Hexagonal Sc3Sn2Si3 from first principles

This crystal was built from Sc3Si5 (P-62m; itself a constructed crystal) by replacing 40% of the Si by Sn in an ordered pattern.

We optimised the atoms and lattice with plane-wave r2SCAN in VASP, keeping the symmetry. For comparison we relaxed it with PBEsol (VASP) and the machine-learned potential PET-OMAD-S.

Computing times, on virtual CPUs of a shared Intel Xeon server
Method | k-points | One run
r2SCAN (VASP) | 7×7×10 | not given
r2SCAN (GPAW) | 7×7×10 | 5.2 min on 8 CPUs
PBEsol (VASP) | 7×7×10 | not given
OFR2 (VASP) | 7×7×10 | not given
MS2 (VASP) | 7×7×10 | not given
PET-OMAD-S | n/a | under 1 s on 1 CPU
One run is the wall time to compute the 8-atom cell from scratch, at fixed geometry with those k-points, plus any analysis of its bands, orbitals and charges, which differs between methods.

A machine-learned potential finds that this structure, once disturbed, distorts and gains at least 67 meV per atom. The density of states is a broadened average over interpolated bands, and can be 20% or more from the value at the Fermi level itself.

The crystal is hexagonal (P-62m). Its primitive cell in POSCAR format:
Sc3Sn2Si3
1.0
6.8025 0 0
-3.4013 5.8912 0
0 0 4.0099
Sn Si Sc
2 3 3
Direct
0.3333 0.6667 0.5
0.6667 0.3333 0.5
0.7789 0 0.5
0.2211 0.2211 0.5
0 0.7789 0.5
0.3168 0 0
0.6832 0.6832 0
0 0.3168 0

Property | r2SCAN | PBEsol | PET-OMAD-S
Formation energy (eV/atom) | −0.429 | −0.507 | −0.524
Volume per atom (Å³) | 20.09 | 19.47 | 19.50
Density of states within 0.4 eV of E_F (states/eV per atom) | 0.41 | 0.41 | n/a

It has no band gap in r2SCAN, and the states at the Fermi level are mainly Sc d.

At 0 K, PET-OMAD-S finds it unstable against strain.